Relaxed structures: Fm-3m Al(110) on Pnma YScO3(001)

4 cells of Al(110) on 1 of YScO3(001), with [1-10] along [100]; the film is strained by +1.6% and −0.8% in the plane and +0.1% along its normal. The learned potential PET-MAD placed the film on the substrate, for up to three pairs of terminations. DFT then relaxed up to 6 Å on each side of the interface, with the rest of the substrate held and the rest of the film rigid, and the same atoms of each slab alone.

The strained slab of Fm-3m Al(110) alone (Al36), relaxed in r2SCAN+rVV10:
36
Lattice="5.7148 0 0 0 7.8883 0 0 0 25.6" pbc="T T F"
Al 1.071 3.942 7.15
Al 3.929 3.942 7.15
Al 1.071 7.886 7.15
Al 3.929 7.886 7.15
Al 2.5 1.97 8.442
Al 5.357 1.97 8.442
Al 2.5 5.914 8.442
Al 5.357 5.914 8.442
Al 1.071 3.942 9.919
Al 3.928 3.942 9.919
Al 1.071 7.886 9.919
Al 3.928 7.886 9.919
Al 2.499 1.971 11.319
Al 5.356 1.971 11.319
Al 2.499 5.915 11.319
Al 5.356 5.915 11.319
Al 1.069 3.943 12.795
Al 3.926 3.943 12.795
Al 1.069 7.887 12.795
Al 3.926 7.887 12.795
Al 2.499 1.969 14.227
Al 5.356 1.969 14.227
Al 2.499 5.913 14.227
Al 5.356 5.913 14.227
Al 1.071 3.941 15.599
Al 3.928 3.941 15.599
Al 1.071 7.886 15.599
Al 3.928 7.886 15.599
Al 2.499 1.969 17.061
Al 5.357 1.969 17.061
Al 2.499 5.913 17.061
Al 5.357 5.913 17.061
Al 1.071 3.939 18.376
Al 3.929 3.939 18.376
Al 1.071 7.883 18.376
Al 3.929 7.883 18.376
